Relaxed structures: Cs2HOCl

The outermost plane of Cs on both faces of a (010) film of Cs2HOCl was replaced by K, Rb or Tl. The film has 20 atoms in its cell. They relaxed, at the in-plane lattice that an earlier step gave it.

A (010) film of Cs2HOCl, about 9 Å thick (on the ordered crystal's own axes), relaxed in PBEsol (VASP):
20
Lattice="9.048 -0.0007 0 -2.1105 6.5258 0 0 0 19.9514" pbc="T T F"
Cl 2.651 3.098 5.518
Cs 1.394 6.265 5.474
H -1.522 5.125 5.674
O -1.232 5.377 6.572
Cs -0.137 1.751 6.731
Cl 5.794 0.701 7.628
Cs 5.181 4.124 7.591
H 1.571 2.349 9.176
Cs -0.385 5.287 9.316
O 0.691 2.101 9.521
O 6.246 4.424 10.43
Cs 7.322 1.238 10.636
H 5.366 4.176 10.775
Cl 1.143 5.825 12.323
Cs 1.756 2.401 12.361
Cs 7.074 4.774 13.22
O 8.169 1.148 13.379
H 8.459 1.4 14.277
Cl 4.287 3.428 14.433
Cs 5.544 0.26 14.477

A (010) film of Cs2HOCl, about 9 Å thick (on the ordered crystal's own axes), relaxed in r2SCAN (our DFT code):
20
Lattice="9.048 -0.0007 0 -2.1105 6.5258 0 0 0 19.9514" pbc="T T F"
Cs 1.175 6.207 5.408
Cl 2.466 3.042 5.525
H 7.253 5.039 5.668
O -1.449 5.255 6.541
Cs -0.421 1.731 6.712
Cl 5.484 0.6 7.772
Cs 4.989 4.063 7.752
H 1.48 2.311 9.01
Cs -0.358 5.338 9.236
O 0.653 2.066 9.439
O 6.285 4.459 10.512
Cs 7.295 1.187 10.716
H 5.457 4.214 10.941
Cs 1.949 2.463 12.2
Cl 1.453 5.926 12.18
Cs 7.358 4.794 13.239
O 8.387 1.27 13.41
H -0.315 1.486 14.283
Cl 4.472 3.484 14.426
Cs 5.763 0.318 14.544

A (010) film of Cs2HOCl, about 9 Å thick (on the ordered crystal's own axes), with K for the outermost Cs, relaxed in PBEsol (VASP):
20
Lattice="9.048 -0.0007 0 -2.1105 6.5258 0 0 0 21.9555" pbc="T T F"
Cl 2.637 3.289 6.695
H -1.278 5.177 6.701
K 1.466 6.138 6.865
O -1.007 5.469 7.592
Cs -0.045 1.728 7.731
Cl 5.826 0.7 8.531
Cs 5.311 4.153 8.518
H 1.551 2.411 10.228
Cs -0.323 5.222 10.384
O 0.659 2.199 10.566
O 6.278 4.326 11.389
Cs 7.261 1.304 11.572
H 5.387 4.114 11.728
Cs 1.626 2.372 13.438
Cl 1.111 5.825 13.425
Cs 6.983 4.797 14.224
O 7.945 1.056 14.363
K 5.471 0.388 15.091
H 8.215 1.348 15.254
Cl 4.3 3.236 15.261

A (010) film of Cs2HOCl, about 9 Å thick (on the ordered crystal's own axes), with K for the outermost Cs, relaxed in N12 (VASP):
20
Lattice="9.048 -0.0007 0 -2.1105 6.5258 0 0 0 21.9555" pbc="T T F"
Cl 2.742 3.296 6.439
H -1.139 5.178 6.67
K 1.578 6.131 6.724
O -0.869 5.485 7.534
Cs 0.115 1.753 7.703
Cl 5.921 0.697 8.441
Cs 5.375 4.141 8.374
H 1.597 2.389 10.374
Cs -0.308 5.214 10.394
O 0.688 2.225 10.616
O 6.25 4.301 11.339
Cs 7.245 1.311 11.562
H 5.341 4.137 11.582
Cl 1.016 5.828 13.514
Cs 1.562 2.384 13.581
Cs 6.822 4.772 14.252
O 7.807 1.04 14.421
K 5.36 0.394 15.232
H 8.077 1.347 15.285
Cl 4.196 3.229 15.516

A (010) film of Cs2HOCl, about 9 Å thick (on the ordered crystal's own axes), with K for the outermost Cs, relaxed in r2SCAN (our DFT code):
20
Lattice="9.048 -0.0007 0 -2.1105 6.5258 0 0 0 21.9555" pbc="T T F"
Cl 2.511 3.204 6.63
H -1.473 5.136 6.653
K 1.289 6.125 6.767
O -1.166 5.382 7.531
Cs -0.272 1.735 7.699
Cl 5.56 0.613 8.642
Cs 5.165 4.108 8.611
H 1.504 2.32 10.115
Cs -0.319 5.357 10.315
O 0.67 2.036 10.508
O 6.267 4.49 11.448
Cs 7.256 1.168 11.641
H 5.434 4.205 11.84
Cs 1.772 2.417 13.345
Cl 1.378 5.913 13.314
Cs 7.209 4.79 14.257
O 8.104 1.143 14.424
K 5.648 0.4 15.188
H 8.411 1.389 15.303
Cl 4.426 3.322 15.326

A (010) film of Cs2HOCl, about 9 Å thick (on the ordered crystal's own axes), with Rb for the outermost Cs, relaxed in PBEsol (VASP):
20
Lattice="9.048 -0.0007 0 -2.1105 6.5258 0 0 0 21.9555" pbc="T T F"
Cl 2.669 3.119 6.584
H -1.405 5.149 6.687
Rb 1.429 6.22 6.676
O -1.118 5.41 7.582
Cs -0.086 1.73 7.738
Cs 5.253 4.109 8.547
Cl 5.825 0.664 8.584
H 1.558 2.404 10.211
Cs -0.344 5.22 10.347
O 0.661 2.213 10.548
O 6.276 4.312 11.407
Cs 7.282 1.305 11.608
H 5.38 4.122 11.745
Cs 1.685 2.417 13.408
Cl 1.112 5.861 13.371
Cs 7.024 4.795 14.218
O 8.055 1.115 14.373
Rb 5.508 0.305 15.279
H 8.343 1.376 15.269
Cl 4.268 3.406 15.371

A (010) film of Cs2HOCl, about 9 Å thick (on the ordered crystal's own axes), with Rb for the outermost Cs, relaxed in r2SCAN (our DFT code):
20
Lattice="9.048 -0.0007 0 -2.1105 6.5258 0 0 0 21.9555" pbc="T T F"
Cl 2.503 3.068 6.557
Rb 1.225 6.205 6.606
H -1.64 5.096 6.66
O -1.311 5.317 7.538
Cs -0.35 1.741 7.705
Cl 5.53 0.593 8.714
Cs 5.076 4.074 8.678
H 1.491 2.331 10.063
Cs -0.339 5.33 10.276
O 0.654 2.088 10.474
O 6.283 4.437 11.482
Cs 7.277 1.195 11.68
H 5.446 4.194 11.893
Cl 1.407 5.932 13.242
Cs 1.862 2.451 13.278
Cs 7.288 4.785 14.25
O 8.248 1.208 14.418
Rb 5.712 0.32 15.35
H 8.578 1.429 15.296
Cl 4.435 3.457 15.398

A (010) film of Cs2HOCl, about 9 Å thick (on the ordered crystal's own axes), with Tl for the outermost Cs, relaxed in PBEsol (VASP):
20
Lattice="9.048 -0.0007 0 -2.1105 6.5258 0 0 0 21.9555" pbc="T T F"
H -1.345 5.202 6.687
Tl 1.221 6.159 6.73
O -1.096 5.584 7.551
Cs -0.421 1.615 7.785
Cl 2.083 3.687 7.756
Cl 5.395 0.778 8.635
Cs 5.152 4.271 8.833
H 1.268 2.408 9.98
Cs -0.138 5.216 10.301
O 0.516 2.071 10.511
O 6.422 4.454 11.444
Cs 7.076 1.309 11.655
H 5.67 4.117 11.975
Cs 1.786 2.254 13.122
Cl 1.543 5.747 13.32
Cl 4.854 2.838 14.2
Cs 7.359 4.91 14.17
O 8.033 0.941 14.405
Tl 5.717 0.366 15.226
H 8.283 1.323 15.269

A (010) film of Cs2HOCl, about 9 Å thick (on the ordered crystal's own axes), with Tl for the outermost Cs, relaxed in r2SCAN (our DFT code):
20
Lattice="9.048 -0.0007 0 -2.1105 6.5258 0 0 0 21.9555" pbc="T T F"
Tl 0.982 6.284 6.624
H -1.559 5.225 6.66
Cl 1.955 3.713 7.406
O -1.275 5.588 7.506
Cs 8.427 1.688 7.809
Cl 5.103 0.771 8.784
Cs 4.957 4.3 8.863
H 1.286 2.316 9.968
Cs -0.14 5.291 10.23
O 0.541 2.011 10.5
O 6.397 4.514 11.456
Cs 7.077 1.235 11.725
H 5.651 4.209 11.988
Cs 1.981 2.225 13.092
Cl 1.835 5.754 13.171
Cs -1.49 4.837 14.147
O 8.212 0.937 14.449
Cl 4.982 2.812 14.55
Tl 5.955 0.241 15.332
H 8.497 1.3 15.295
